Relaxed structures: Ni3Ta on amorphous HfO2

The learned potential PET-MAD made the oxide and the electrode by melting and quenching. DFT then relaxed the atoms toward forces of 0.1 eV/Å.

A periodic stack of oxide and electrode (Hf42Ni71O84Ta24), relaxed in r2SCAN:
221
Lattice="10.5 0 0 0 10.5 0 0 0 25.8296" pbc="T T T"
O 8.617 2.823 0.079
Hf 3.762 5.638 0.249
Hf 5.213 10.459 0.286
O 0.986 2.054 0.819
O 6.806 9.04 0.84
Hf 6.761 6.851 0.943
O 0.121 7.601 1.178
O 0.308 4.503 1.449
O 8.891 0.542 1.639
O 3.185 4.12 1.568
O 5.28 5.625 1.613
O 4.38 9.247 1.693
O 2.876 6.778 1.811
O 5.806 0.948 2.047
O 1.666 9.927 2
O 8.54 6.36 2.115
Hf 10.256 9.407 2.113
Hf 1.644 3.191 2.397
Hf 0.205 6.106 2.628
O 6.338 7.464 2.848
Hf 6.423 9.441 2.884
Hf 2.991 8.717 3.025
Hf 3.858 5.41 3.23
O 8.486 8.794 3.249
Hf 8.732 1.585 3.35
O 2.617 1.743 3.489
Hf 4.633 1.66 3.517
O 1.871 4.914 3.645
O 0.938 7.838 3.605
O 0.033 2.66 3.692
O 4.919 3.67 3.672
O 10.064 0.064 4.024
Hf 7.998 6.858 4.011
O 4.654 10.077 4.075
O 7.377 0.373 4.172
O 7.757 3.112 4.186
O 9.6 5.45 4.206
O 3.924 7.207 4.22
O 6.523 5.747 4.868
Hf 1.182 1.159 5.002
O 2.003 9.78 4.956
O 6.67 8.502 5.226
O 5.34 1.793 5.381
Hf 9.51 3.772 5.401
O 9.342 7.755 5.416
Hf 8.537 9.632 5.423
Hf 6.071 3.794 5.461
Hf 0.862 8.234 5.669
O 9.938 1.809 5.923
O 4.227 5.033 5.864
Hf 5.157 7.002 5.92
O 2.367 2.563 6.116
Hf 5.446 10.268 6.087
O 1.942 6.792 6.439
O 7.881 4.046 6.536
O 4.337 8.668 6.594
O 0.354 4.402 6.666
O 7.335 0 6.824
Hf 2.299 4.835 6.783
O 10.2 9.696 6.753
Ni 0.086 1.049 7.656
Ni 4.988 5.149 7.803
Ni 6.586 1.514 7.853
Ta 2.498 1.903 7.955
Ta 7.387 4.099 8.443
Ni 6.92 6.643 8.382
Ni 1.735 7.508 8.362
Ni 4.439 0.532 8.51
Ni 0.459 3.363 8.484
Ni 4.103 8.666 8.536
Ta 10.399 9.134 8.708
Ni 6.767 9.668 8.657
Ni 9.278 5.836 8.794
Ni 5.111 2.94 8.933
Ni 8.534 1.864 9.138
Ni 2.956 3.98 9.105
Ni 2.045 10.215 9.263
Ni 1.146 5.409 9.517
Ni 8.389 8.008 9.465
Ni 3.622 6.232 9.554
Ni 5.751 5.421 10.046
Ta 0.233 1.304 10.25
Ni 9.365 3.78 10.225
Ta 6.211 1.077 10.309
Ni 3.289 1.824 10.325
Ni 0.012 7.134 10.376
Ta 5.828 8.196 10.354
Ni 8.522 10.176 10.373
Ni 4.105 9.977 10.637
Ta 2.513 8.012 10.747
Ni 1.354 3.407 10.807
Ni 6.907 3.473 10.808
Ta 8.075 5.921 10.946
Ni 0.434 9.34 11.102
Ta 4.419 3.808 11.336
Ni 8.482 1.775 11.528
Ni 2.3 5.571 11.638
Ni 2.123 0.436 11.802
Ni 8.803 8.225 11.827
Ni 10.397 4.996 11.91
Ni 4.563 6.579 11.925
Ni 4.584 1.201 12.274
Ni 8.36 3.926 12.572
Ni 9.989 0.142 12.695
Ni 2.661 2.669 12.691
Ni 6.649 7.64 12.701
Ta 7.365 10.096 12.703
Ta 0.314 7.162 12.933
Ni 6.415 2.546 12.97
Ta 0.139 2.594 13.026
Ta 4.376 9.197 13.042
Ni 1.595 9.265 13.289
Ni 2.7 7.207 13.396
Ni 3.692 4.931 13.537
Ta 6.237 5.069 13.476
Ni 8.518 6.259 13.452
Ni 8.438 1.572 13.848
Ni 1.31 4.839 13.861
Ni 3.059 0.619 14.085
Ni 9.161 8.715 14.178
Ni 5.742 0.643 14.324
Ni 4.902 7.176 14.344
Ta 4.409 2.761 14.629
Ni 9.409 4.273 14.556
Ni 1.75 2.482 14.91
Ta 0.532 0.037 15.098
Ni 0.949 7.92 15.34
Ta 7.219 7.628 15.405
Ni 3.051 9.04 15.414
Ta 7.32 2.881 15.512
Ni 5.002 5.171 15.625
Ta 2.684 6.075 15.642
Ni 9.684 6.348 15.591
Ni 9.77 2.269 15.689
Ni 5.456 9.375 15.717
Ta 7.821 10.486 15.684
Ni 7.441 5.274 15.88
Ni 0.84 4.357 16.211
Ni 3.145 0.872 16.409
Ni 9.509 8.687 16.537
Ni 3.134 3.53 16.64
Ni 5.656 1.262 16.667
Ni 4.657 7.405 16.709
Ni 9.163 4.24 17.086
Ta 1.113 1.939 17.203
Ni 5.664 3.704 17.17
Ni 1.223 9.691 17.306
Ni 9.557 0.451 17.353
Ni 2.435 7.703 17.528
Ta 0.476 6.263 17.703
Ni 8.528 6.703 17.651
Ni 3.64 5.501 17.885
Ta 4.229 9.544 17.858
Ta 6.115 6.019 17.962
O 5.258 0.99 18.672
Ni 2.319 0.557 18.877
Hf 4.128 2.71 18.919
O 8.391 10.487 18.983
O 7.544 6.961 19.345
O 0.401 5.404 19.535
O 5.428 8.959 19.485
O 2.947 4.425 19.624
Hf 6.616 0.125 19.842
Hf 1.125 3.46 19.826
O 5.258 6.159 19.836
Hf 10.182 0.014 19.891
O 2.721 1.892 20.339
O 10.207 2.014 20.339
Hf 9.159 6.159 20.368
O 1.613 9.922 20.488
O 5.184 3.598 20.61
O 9.913 8.365 20.634
O 8.403 4.371 20.832
Hf 6.23 7.63 20.879
O 7.246 1.516 21.13
Hf 3.989 5.299 21.151
Hf 1.342 8.047 21.397
O 5 0.361 21.506
Hf 6.861 3.391 21.606
O 2.28 6.283 21.621
O 7.128 9.414 21.585
Hf 3.076 0.349 21.681
O 9.733 0.183 21.941
O 0.986 3.486 21.891
O 7.914 6.997 22.026
O 10.314 6.178 22.177
O 3.041 8.877 22.246
O 4.918 6.987 22.294
Hf 9.882 2.193 22.412
Hf 8.972 8.838 22.616
O 3.425 4.273 22.791
Hf 6.474 0.555 23.034
Hf 1.381 5.075 23.13
O 0.528 8.611 23.103
O 7.002 4.642 23.184
O 7.992 2.211 23.312
O 5.487 2.407 23.251
O 2.515 1.166 23.422
O 9.777 3.993 23.598
Hf 8.717 5.82 23.684
Hf 3.975 8.051 23.887
O 8.085 10.099 23.932
O 5.15 9.748 24.134
Hf 3.689 2.807 24.17
O 10.48 1.545 24.358
O 9.062 7.698 24.363
O 2.548 6.586 24.483
Hf 6.869 3.465 24.838
O 1.942 3.776 24.752
O 0.16 5.78 24.826
O 2.39 9.107 25.029
Hf 0.623 7.811 25.058
O 6.645 1.238 25.266
O 4.916 3.978 25.295
O 5.095 7.059 25.322
Hf 1.683 0.495 25.362
Hf 8.764 0.798 25.423
Hf 0.003 3.586 25.517
O 7.62 5.379 25.459
O 3.607 1.226 25.744
O 10.387 9.85 25.783

A periodic stack of oxide and electrode (Hf42Ni71O84Ta24), relaxed in r2SCAN:
221
Lattice="10.5 0 0 0 10.5 0 0 0 25.3593" pbc="T T T"
O 4.383 0.986 0.031
O 6.295 8.858 0.011
Hf 7.175 0.169 0.299
O 9.034 7.95 0.299
O 0.833 5.446 0.582
O 6.774 2.103 0.709
Hf 2.232 7.186 0.738
O 3.369 8.916 0.972
O 4.3 3.257 1.31
O 2.287 1.048 1.526
O 6.619 6.901 1.546
O 3.933 6.438 1.607
O 8.638 0.092 1.684
O 9.241 3.214 1.681
Hf 5.163 8.311 1.702
Hf 0.051 1.307 1.886
Hf 4.192 1.327 2.116
O 5.846 10.272 2.058
O 6.317 4.571 2.271
Hf 0.012 4.698 2.277
O 1.059 7.255 2.344
Hf 9.698 8.315 2.294
O 9.097 6.221 2.514
Hf 4.263 4.718 2.703
O 0.917 2.869 2.817
Hf 7.48 3.035 2.751
O 0.445 10.097 2.851
O 2.192 5.044 3.124
O 7.961 8.531 3.192
Hf 7.159 6.307 3.454
O 5.994 1.776 3.577
O 3.515 0.202 3.7
O 5.45 8.016 3.701
Hf 7.338 10.44 3.723
O 8.676 1.528 3.88
O 3.636 2.85 3.875
O 7.937 4.422 4.153
O 0.082 8.161 4.313
O 0.115 4.759 4.411
O 5.278 5.466 4.363
Hf 1.402 6.529 4.483
Hf 1.64 9.866 4.531
Hf 1.801 3.411 4.605
O 2.725 8.071 4.641
O 1.098 1.484 5.109
Hf 4.481 1.339 5.262
O 8.04 6.85 5.261
O 5.862 10.291 5.312
Hf 4.553 8.656 5.381
O 8.457 9.977 5.362
O 2.728 5.157 5.574
Hf 9.656 1.089 5.824
Hf 8.942 5.041 5.848
Hf 9.373 8.257 6.036
O 3.283 10.193 5.964
O 0.044 6.475 6.129
O 9.154 3.021 6.222
O 0.385 9.801 6.161
Hf 4.884 5.108 6.317
O 4.944 3.022 6.369
O 4.744 7.185 6.728
O 6.911 5.002 6.921
Ni 1.989 1.849 7.151
Ni 2.422 4.5 7.333
Ni 6.521 10.464 7.419
Ni 8.037 2.162 7.612
Ni 2.867 10.065 7.818
Ni 9.662 3.885 8.057
Ni 10.38 6.21 8.052
Ni 1.68 7.98 8.079
Ta 4.038 2.749 8.165
Ni 6.435 6.729 8.177
Ni 0.203 9.88 8.152
Ni 8.528 8.363 8.346
Ni 10.332 1.632 8.657
Ta 3.984 7.509 8.681
Ni 1.369 3.382 8.94
Ta 6.998 4.356 8.881
Ta 8.31 0.158 9.122
Ni 6.374 1.857 9.184
Ni 4.5 5.002 9.168
Ni 1.986 5.923 9.233
Ta 4.755 10.444 9.19
Ni 6.559 8.726 9.49
Ta 2.025 1.004 9.748
Ni 8.323 6.539 9.665
Ni 8.664 2.729 9.922
Ta 10.497 7.879 9.852
Ta 10.144 4.833 10.253
Ni 2.318 9.068 10.419
Ni 10.341 10.301 10.592
Ni 4.474 2.138 10.677
Ta 6.094 6.571 10.839
Ta 2.596 4.045 10.854
Ni 4.643 8.641 10.916
Ni 3.526 6.51 10.959
Ni 0.438 2.343 11.059
Ni 6.227 0.142 11.218
Ni 6.745 2.809 11.305
Ni 7.792 4.9 11.307
Ni 1.227 6.38 11.544
Ni 8.389 1.001 11.556
Ni 4.924 4.373 11.706
Ta 8.136 8.94 11.726
Ni 9.362 6.784 11.867
Ta 3.905 0.148 12.186
Ni 1.516 0.268 12.217
Ni 9.014 3.099 12.244
Ni 0.481 8.57 12.284
Ni 0.699 4.246 12.665
Ni 3.079 2.45 12.807
Ni 2.782 5.356 13.006
Ni 4.867 6.39 13.033
Ta 2.909 8.087 13.043
Ni 5.76 8.646 12.993
Ni 7.245 6.742 13.139
Ni 9.764 10.441 13.113
Ta 5.724 2.092 13.324
Ni 0.515 2.091 13.432
Ni 9.093 5.068 13.376
Ni 7.241 0.024 13.595
Ni 6.824 4.324 13.57
Ni 9.093 8.119 13.921
Ni 4.489 4.2 14.139
Ta 0.576 6.463 14.144
Ta 8.634 2.367 14.483
Ta 2.142 0.492 14.671
Ni 0.617 9.026 14.744
Ta 2.1 3.627 14.844
Ta 5.033 9.976 14.987
Ni 7.048 8.291 15.131
Ni 2.846 6.123 15.229
Ni 10.272 4.17 15.319
Ni 9.076 10.323 15.313
Ni 4.173 1.979 15.369
Ta 8.116 5.768 15.417
Ta 5.299 6.508 15.431
Ni 2.946 8.528 15.548
Ni 6.804 1.194 15.68
Ni 0.233 1.687 15.742
Ta 6.139 3.578 15.96
Ni 9.371 8.087 16.362
Ni 3.838 4.336 16.511
Ni 1.098 7.31 16.477
Ni 3.13 0.014 16.817
Ni 8.415 3.685 16.826
Ni 2.188 2.281 16.934
Ni 1.513 4.967 16.888
Ni 5.119 8.611 16.935
Ni 8.855 1.254 17.106
Ni 9.765 5.842 17.116
Ta 0.459 10.093 17.103
Ta 7.479 9.622 17.194
Ni 3.571 6.782 17.291
Ni 5.307 0.663 17.399
Ni 7.348 7.072 17.388
Ni 5.773 5.233 17.686
O 8.734 2.623 18.47
O 1.754 2.437 18.861
O 5.254 2.182 19.032
O 4.333 7.651 18.957
O 7.399 9.662 19.14
O 0.485 10.475 19.056
Hf 3.4 1.319 19.245
Hf 7.226 1.376 19.228
Hf 8.116 4.817 19.309
O 4.964 4.827 19.407
O 7.22 6.62 19.421
O 1.849 5.841 19.526
Hf 5.293 9.281 19.632
Hf 10.446 2.321 19.65
O 10.078 4.377 19.773
Hf 3.648 6.181 20.124
O 3.622 10.11 20.136
O 9.535 7.699 20.189
O 7.27 3.331 20.486
O 8.987 0.985 20.554
Hf 0.321 6.112 20.73
Hf 10.306 9.493 20.699
Hf 5.208 3.411 20.827
O 6.242 0.644 20.863
O 1.368 8.109 20.975
O 3.567 2.204 21.104
Hf 7.763 7.457 21.199
O 5.954 8.435 21.429
O 0.704 2.151 21.522
O 8.609 5.56 21.463
O 3.598 4.596 21.578
O 8.57 9.34 21.88
O 5.988 5.245 21.986
O 3.699 7.133 22.012
O 1.13 4.951 22.155
Hf 7.577 0.871 22.292
Hf 2.292 3.127 22.43
O 0.449 9.924 22.661
O 6.125 2.66 22.837
Hf 7.598 4.226 22.808
O 8.731 2.499 22.896
Hf 2.044 8.108 22.869
O 0.024 7.154 22.974
Hf 4.376 5.551 23.288
O 7.697 7.644 23.378
Hf 5.404 8.824 23.369
Hf 0.005 1.48 23.478
O 6.278 0.11 23.636
O 2.163 1.375 23.57
O 3.5 9.377 23.562
Hf 9.512 8.744 23.844
O 0.614 3.34 23.99
O 3.656 3.756 23.966
Hf 0.297 5.291 24.029
O 8.737 0.182 24.129
O 2.436 6.411 24.142
O 8.755 5.239 24.259
O 5.297 7.013 24.303
O 6.252 4.687 24.509
Hf 5.235 2.792 24.825
O 1.215 8.688 24.862
Hf 2.443 0.081 25.099
Hf 7.252 6.577 25.055
O 0.387 0.781 25.353

A periodic stack of oxide and electrode (Hf42Ni71O84Ta24), relaxed in r2SCAN:
221
Lattice="10.5 0 0 0 10.5 0 0 0 25.5719" pbc="T T T"
Hf 2.854 6.663 0.1
Hf 2.338 9.729 0.152
O 0.478 0.152 0.255
Hf 0.652 4.103 0.394
O 5.665 0.351 0.457
Hf 6.078 8.935 0.762
O 9.622 6.065 1.04
O 7.011 4.872 1.168
O 7.673 1.796 1.322
O 9.814 3.041 1.413
O 1.519 5.74 1.432
O 4.127 5.763 1.532
O 7.199 7.39 1.522
O 4.502 2.318 1.627
Hf 9.604 0.702 1.657
O 2.28 3.375 1.667
O 2.217 8.215 1.765
O 2.965 0.095 1.909
Hf 0.266 7.325 2.205
Hf 8.062 3.668 2.334
O 4.876 8.255 2.3
O 9.749 9.188 2.258
Hf 5.914 1.107 2.443
O 6.978 9.864 2.442
Hf 5.79 6.357 2.59
O 0.746 1.159 2.773
Hf 2.805 1.855 2.955
Hf 2.697 5.11 3.123
Hf 3.425 9.142 3.366
O 6.761 4.873 3.627
O 8.97 0.65 3.733
O 6.916 2.408 3.676
O 9.337 4.531 3.684
O 4.506 0.436 3.804
O 1.423 6.548 3.79
Hf 8.215 9.036 3.845
O 9.512 7.305 3.929
O 4.015 3.251 4.115
O 4.245 6.107 4.092
O 6.979 7.425 4.146
O 1.585 3.874 4.39
O 1.589 9.14 4.38
Hf 0.4 0.344 4.608
O 2.139 1.342 4.855
Hf 8.149 5.888 4.906
Hf 5.8 3.792 5.147
O 4.408 8.717 5.204
O 7.035 10.223 5.171
Hf 10.325 3.819 5.418
Hf 7.952 1.55 5.513
Hf 0.656 7.59 5.487
O 9.744 9.293 5.555
O 9.995 1.821 5.743
O 8.091 3.677 5.684
O 6.32 5.661 5.92
O 5.972 2 6.047
Hf 2.89 2.862 6.043
O 10.045 5.789 5.961
Hf 4.464 6.814 6.077
Hf 5.234 10.361 6.162
O 4.141 4.487 6.347
O 2.462 7.115 6.294
O 3.706 1.114 6.833
O 1.231 3.494 6.944
Ni 8.973 8.91 7.431
Ni 6.899 6.065 7.626
Ni 9.661 6.505 7.734
Ni 6.52 8.359 7.795
Ni 2.765 8.189 7.886
Ni 7.171 0.127 8.19
Ni 2.763 0.154 8.23
Ni 4.755 4.623 8.17
Ni 1.156 4.848 8.299
Ni 4.261 2.051 8.498
Ni 6.668 2.677 8.486
Ni 1.838 2.48 8.68
Ni 8.867 1.699 8.751
Ni 8.5 4.488 8.752
Ni 4.796 9.577 8.841
Ta 0.317 8.435 9.076
Ta 4.937 7.153 9.324
Ni 8.063 7.057 9.379
Ni 0.848 0.442 9.525
Ni 2.16 6.577 9.579
Ni 10.372 3.3 9.718
Ni 6.407 5.065 9.691
Ni 9.114 9.988 9.764
Ta 3.081 4.242 9.903
Ni 5.919 0.874 9.991
Ta 10.249 5.706 10.14
Ni 2.688 8.976 10.126
Ni 6.969 9.111 10.092
Ni 5.222 3.058 10.4
Ta 3.489 0.951 10.637
Ta 7.761 2.988 10.687
Ni 9.737 1.455 10.982
Ni 1.48 2.42 11.222
Ni 6.496 7.159 11.349
Ni 9.151 7.956 11.312
Ni 4.93 9.074 11.337
Ni 8.121 5.504 11.398
Ni 3.583 6.767 11.448
Ni 1.049 7.502 11.534
Ni 1.696 5.165 11.777
Ta 0.838 10.065 11.757
Ni 6.648 0.186 11.992
Ta 5.55 5.019 12.015
Ni 9.9 3.728 12.06
Ni 3.525 3.25 12.153
Ni 8.98 10.208 12.442
Ni 2.87 8.975 12.601
Ni 8.316 1.857 12.916
Ta 5.682 2.234 13.046
Ni 2.784 1.089 13.106
Ni 0.248 1.54 13.204
Ta 9.739 5.995 13.2
Ta 7.451 8.509 13.233
Ni 7.605 4.037 13.275
Ni 4.897 7.452 13.338
Ni 10.323 8.43 13.526
Ni 3.755 5.114 13.608
Ta 1.501 3.734 13.723
Ta 4.77 10.039 13.703
Ta 2.117 6.886 13.795
Ni 7.06 6.208 13.864
Ni 7.065 0.264 14.326
Ni 1.418 10.099 14.434
Ni 9.711 3.455 14.502
Ni 3.533 2.823 14.71
Ta 9.489 0.155 14.905
Ni 7.506 2.541 15.089
Ta 5.589 4.294 15.217
Ni 3.387 8.48 15.188
Ni 0.46 5.745 15.328
Ni 9.103 7.367 15.32
Ni 1.144 1.902 15.483
Ni 5.379 1.553 15.573
Ta 5.536 7.185 15.664
Ni 7.418 8.825 15.729
Ni 2.72 4.957 15.768
Ta 8.384 5 15.888
Ta 3.09 0.421 16.126
Ta 0.914 8.309 16.116
Ni 5.298 9.681 16.16
Ni 9.386 2.251 16.595
Ni 7.463 0.514 16.651
Ta 0.736 3.859 17.067
Ni 9.319 9.168 17.116
Ta 3.839 3.166 17.188
Ni 7.731 7.083 17.239
Ta 0.445 0.486 17.483
Ta 6.857 2.67 17.546
Ni 6.335 5.194 17.465
Ni 10.175 6.391 17.467
Ni 2.803 8.963 17.614
Ni 4.929 0.96 17.857
Ni 8.822 4.208 18.092
Ni 8.778 1.249 18.627
Ni 2.72 0.792 18.697
O 3.845 4.12 18.91
O 1.113 3.597 19.028
O 3.528 7.736 18.977
O 0.256 7.129 19.174
O 6.211 6.281 19.273
O 0.796 0.582 19.463
O 6.558 2.481 19.671
Hf 4.155 6.014 19.787
Hf 0.081 9.003 19.785
O 9.349 4.248 20.029
Hf 4.542 2.587 20.15
Hf 7.291 4.596 20.145
Hf 0.597 5.395 20.077
O 5.921 9.773 20.219
Hf 6.998 7.899 20.434
Hf 3.732 9.229 20.435
Hf 0.095 2.336 20.483
O 8.721 8.903 20.476
O 3.392 0.909 20.625
O 8.875 1.345 20.636
O 2.521 5.411 20.909
O 5.301 4.457 21.002
Hf 6.972 0.813 21.094
O 1.684 8.855 21.116
O 7.968 6.23 21.226
O 4.694 7.426 21.178
O 0.453 3.986 21.797
O 5.458 1.914 21.916
O 0.22 6.541 21.897
O 7.712 3.734 21.992
O 1.093 1.454 22.137
O 6.703 8.296 22.349
O 4.107 9.599 22.454
Hf 3.11 0.914 22.722
Hf 9.173 5.262 22.712
O 3.324 3.128 22.926
Hf 2.067 4.78 22.928
O 7.257 0.32 23.037
Hf 5.953 4.035 23.021
Hf 0.923 8.117 23.09
O 9.949 9.63 23.149
Hf 4.892 7.709 23.252
O 2.662 6.842 23.403
O 5.078 5.742 23.484
Hf 8.121 8.956 23.634
O 1.86 9.993 23.673
O 9.088 7.139 23.884
Hf 0.206 1.01 23.957
O 0.248 4.933 24.13
O 7.657 4.92 24.088
O 9.021 1.834 24.473
O 5.646 2.802 24.619
O 6.558 7.779 24.69
O 3.443 0.947 24.791
Hf 7.118 1.304 24.888
O 1.364 2.53 24.861
O 2.754 4.723 24.95
O 1.226 7.954 25.149
O 4.069 8.368 25.213
Hf 3.601 2.817 25.416
O 7.962 9.881 25.425
Hf 7.95 6.277 25.549

A periodic stack of oxide and electrode (Hf42Ni71O84Ta24), relaxed in r2SCAN:
221
Lattice="10.5 0 0 0 10.5 0 0 0 25.682" pbc="T T T"
O 8.561 8.691 0.026
Hf 5.176 4.764 0.154
O 4.302 0.777 0.337
Hf 3.14 7.476 0.445
Hf 6.948 7.474 0.57
Hf 2.799 2.26 0.694
O 0.889 1.611 0.841
O 6.764 0.13 1.036
O 8.818 6.438 1.024
O 8.547 3.194 1.077
O 1.31 6.768 1.222
O 5.063 8.139 1.162
O 0.268 9.597 1.37
O 3.779 5.761 1.568
Hf 6.79 2.214 1.709
O 6.463 5.712 1.698
O 2.808 9.077 1.7
Hf 8.791 9.906 1.834
Hf 4.711 10.068 1.939
O 4.977 3.393 1.961
Hf 8.653 4.894 2.239
O 0.042 4.261 2.418
O 2.452 3.451 2.481
O 7.604 8.352 2.474
O 3.053 0.917 2.629
Hf 1.859 5.421 2.576
O 8.336 1.135 2.767
Hf 1.412 10.071 3.029
O 7.217 3.727 3.212
Hf 5.169 5.349 3.245
O 5.621 1.206 3.256
O 9.852 9.605 3.652
Hf 3.906 2.442 3.826
O 0.638 1.29 3.878
O 4.755 9.343 3.852
O 3.357 6.105 4.038
O 8.602 5.924 4.055
Hf 0.623 3.249 4.24
O 0.866 5.455 4.332
O 5.867 6.878 4.415
Hf 7.686 7.817 4.37
Hf 8.996 0.778 4.657
O 5.226 3.912 4.692
O 2.022 8.935 4.7
O 9.163 2.888 4.775
O 7.525 9.763 4.863
O 2.549 3.453 5.008
Hf 3.924 7.9 5.043
Hf 7.21 3.482 5.242
Hf 5.676 0.107 5.284
O 4.06 1.284 5.47
O 9.252 7.787 5.737
O 7.15 1.586 5.808
Hf 9.81 5.796 5.821
O 10.22 0.187 6.178
Hf 0.518 8.774 6.238
O 0.452 4.087 6.253
Hf 2.329 5.107 6.253
O 1.068 6.788 6.303
O 5.079 8.976 6.297
O 7.992 4.851 6.503
O 3.639 6.776 6.743
Ni 3.595 1.121 7.311
Ni 7.515 1.087 7.897
Ni 1.074 3.208 7.888
Ni 4.411 5.387 7.919
Ta 10.133 0.834 8.031
Ni 5.261 9.296 8.135
Ni 0.868 7.136 8.24
Ta 7.888 4.85 8.508
Ni 1.812 9.363 8.579
Ta 3.504 3.083 8.7
Ni 10.378 5.078 8.811
Ta 3.427 7.536 8.792
Ni 1.822 1.181 8.865
Ni 6.286 6.763 8.94
Ni 9.247 2.848 8.981
Ni 10.03 9.107 8.989
Ta 7.478 9.024 9.141
Ni 8.921 6.979 9.193
Ni 5.678 4.202 9.289
Ni 2.266 5.32 9.269
Ni 3.748 0.035 9.444
Ni 6.028 0.429 9.896
Ni 7.155 2.521 9.871
Ni 8.599 0.526 10
Ta 0.819 3.165 10.363
Ni 5.118 8.35 10.533
Ta 0.746 7.319 10.606
Ta 0.58 0.059 10.926
Ni 9.31 4.996 10.9
Ni 2.715 1.7 10.988
Ni 5.191 5.638 10.984
Ni 2.695 9.094 10.996
Ni 3.124 4.141 11.089
Ta 7.477 6.706 11.149
Ni 9.123 8.731 11.185
Ni 9.093 2.555 11.345
Ta 5.078 2.759 11.27
Ni 3.135 6.753 11.357
Ni 1.133 5.198 11.726
Ni 4.496 0.088 11.804
Ni 7.236 4.201 11.809
Ta 6.757 9.581 12.01
Ni 6.85 1.474 12.146
Ni 9.014 0.369 12.366
Ni 9.814 6.683 12.636
Ni 5.633 7.199 12.747
Ni 0.536 2.087 12.816
Ni 0.897 8.744 12.751
Ni 2.303 0.222 12.865
Ni 3.384 2.558 13.036
Ni 9.904 4.388 13.273
Ta 4.065 5.161 13.326
Ni 8.21 8.192 13.436
Ta 3.48 8.451 13.402
Ni 5.806 3.32 13.573
Ni 1.765 6.562 13.576
Ta 8.408 2.584 13.715
Ni 1.73 3.986 14.025
Ta 7.339 5.731 14.039
Ta 4.847 0.804 14.228
Ni 7.547 0.284 14.286
Ni 6.036 8.914 14.35
Ta 10.305 0.125 14.377
Ni 1.982 1.64 14.73
Ni 10.318 7.929 14.676
Ni 5.046 6.869 15.078
Ni 1.952 9.715 15.061
Ni 10.397 2.718 15.302
Ni 3.945 3.104 15.281
Ta 0.264 5.52 15.385
Ni 2.929 5.447 15.519
Ni 6.564 2.344 15.609
Ni 8.407 4.185 15.684
Ni 5.704 4.647 15.691
Ta 8.089 8.717 15.841
Ni 4.189 9.108 15.797
Ni 2.004 7.584 15.86
Ni 6.316 0.042 16.299
Ni 3.435 0.843 16.44
Ni 7.22 6.302 16.443
Ta 8.623 1.334 16.505
Ni 0.906 0.803 16.74
Ta 1.94 3.276 16.776
Ni 5.947 8.257 17.015
Ta 0.1 8.939 16.986
Ni 9.451 6.652 17.082
Ni 3.868 6.986 17.18
Ni 10.163 4.122 17.397
Ta 4.933 2.442 17.546
Ni 3.87 4.65 17.494
Ni 7.013 3.877 17.613
Ni 1.478 5.835 17.637
Ta 2.802 9.222 17.812
Ni 4.958 10.403 18.13
O 8.866 1.74 18.398
Ni 2.458 1.302 18.591
O 10.484 9.245 18.975
Hf 10.416 0.795 19.334
O 7.377 3.914 19.501
Hf 7.161 1.883 19.613
O 5.117 2.399 19.597
O 1.286 6.273 19.615
O 3.174 8.555 19.761
Hf 3.417 6.437 19.889
Hf 10.084 7.426 19.869
O 5.926 10.241 19.932
O 5.262 5.783 20.026
O 8.058 7.746 20.071
O 8.478 0.292 20.35
Hf 0.679 4.395 20.353
O 2.771 4.462 20.42
O 2.698 1.343 20.464
Hf 7.181 5.739 20.507
O 10.114 2.66 20.711
O 9.427 5.558 20.709
Hf 4.009 10.193 20.702
Hf 3.961 3.039 21.162
Hf 7.156 9.183 21.21
O 0.338 0.356 21.325
O 0.446 7.955 21.528
O 7.211 2.036 21.658
O 6.563 7.257 21.95
Hf 9.181 1.346 22.093
O 3.437 6.888 22.073
O 4.168 1.21 22.338
O 7.416 4.747 22.275
O 5.233 9.322 22.265
O 2.655 9.728 22.311
Hf 1.844 1.117 22.449
O 0.747 4.856 22.378
O 2.375 3.033 22.556
O 4.953 3.918 22.63
O 8.234 10.062 22.798
Hf 9.308 5.117 22.935
Hf 1.831 7.948 22.863
Hf 6.608 3.054 23.323
Hf 5.164 7.319 23.364
O 8.751 2.945 23.591
O 9.218 6.943 23.557
O 0.132 1.363 23.67
Hf 2.428 4.6 23.876
O 6.178 1.065 24.015
Hf 4.377 10.485 23.972
O 1.556 6.447 24.341
O 3.581 8.522 24.394
O 2.426 0.708 24.477
O 0.695 8.739 24.455
O 3.959 5.959 24.613
O 6.15 8.791 24.591
Hf 7.522 10.241 24.671
O 6.364 6.198 24.792
O 9.824 4.895 24.914
O 3.784 3.488 25.115
Hf 0.591 0.042 25.254
O 1.421 3.607 25.266
Hf 10.185 6.991 25.265
Hf 9.966 2.905 25.356
O 6.455 3.284 25.398
O 9.12 0.712 25.603
